Relaxed structures: amorphous In66Al34 oxide

A learned potential made each cell by melting and quenching, and DFT then relaxed it at 0 K.

A cell of the glass, with its volume free (Al13In27O60), relaxed in r2SCAN+rVV10:
100
Lattice="10.7845 0 0 0 10.7845 0 0 0 10.7845" pbc="T T T"
O 10.308 0.151 0.063
In 10.666 4.759 0.124
O 6.349 3.434 0.195
Al 5.698 7.748 0.346
O 7.353 8.492 0.321
O 1.701 8.715 0.265
Al 7.915 3.07 0.941
O 5.022 9.498 0.863
O 1.72 3.086 0.996
Al 2.478 7.173 0.957
In 6.687 0.035 1.064
In 4.826 4.758 1.11
Al 8.914 8.524 1.497
O 8.097 1.526 1.701
O 5.693 6.679 1.886
O 3.039 5.545 1.962
In 9.866 0.447 2.111
O 5.153 1.081 2.13
O 8.369 4.162 2.203
O 8.857 6.948 2.234
Al 1.875 4.243 2.31
O 0.216 4.93 2.292
O 2.902 8.182 2.436
O 10.4 9.239 2.389
O 7.972 9.798 2.374
In 3.911 10.214 2.529
O 1.959 0.037 2.911
O 5.595 4.089 2.951
In 7.232 5.715 3.007
Al 10.216 6.289 3.144
In 4.294 7.079 3.585
O 10.417 1.734 3.65
In 5.694 2.164 3.831
In 1.202 8.999 3.764
In 9.291 3.431 3.947
O 2.259 3.471 3.889
O 5.196 9.104 3.87
O 0.697 7.008 4.086
In 7.209 9.542 4.246
In 1.639 1.475 4.288
O 9.084 5.59 4.324
O 7.081 0.726 4.667
O 4.122 0.611 4.812
O 6.225 6.343 4.772
O 3.429 5.842 4.931
O 7.402 3.242 5.04
O 2.993 8.48 5.085
Al 3.055 4.212 5.315
O 8.437 8.409 5.391
Al 4.259 9.688 5.418
O 4.556 3.282 5.643
O 10.368 3.994 5.74
O 0.528 9.887 5.706
In 6.14 4.625 6.026
Al 9.652 5.601 5.988
In 1.852 6.862 5.981
O 1.963 1.765 6.293
In 7.823 1.588 6.377
O 5.632 8.967 6.444
In 7.058 7.353 6.54
O 10.646 6.826 6.738
In 4.039 1.479 6.814
O 2.161 4.669 6.808
O 8.116 5.519 6.873
In 9.818 8.885 6.931
O 3.542 10.052 7.121
In 0.626 3.18 7.278
O 6.027 1.192 7.487
O 5.271 6.522 7.493
In 1.522 10.609 7.526
O 8.63 10.751 7.513
Al 4.372 8.192 7.611
O 8.925 2.683 7.768
O 2.783 7.403 7.877
O 6.285 4.126 8.196
O 8.026 8.196 8.272
In 6.772 10.036 8.323
O 0.492 1.487 8.481
O 0.241 9.342 8.553
O 3.737 2.314 8.737
In 8.337 4.397 8.727
In 2.392 5.617 8.971
Al 5.503 5.571 8.967
O 5.183 8.89 9.051
O 0.996 4.009 9.191
In 9.349 1.184 9.29
In 5.694 2.356 9.32
O 2.363 0.151 9.61
O 4.178 4.816 9.828
O 9.19 5.856 9.818
O 7.105 0.726 9.89
Al 8.266 7.414 9.902
In 1.994 2.145 9.978
O 6.566 6.45 10.02
In 3.463 9.375 10.171
Al 0.239 9.325 10.319
O 9.16 3.162 10.449
O 1.404 6.156 10.732
O 3.969 7.311 10.733
O 9.701 8.244 10.699
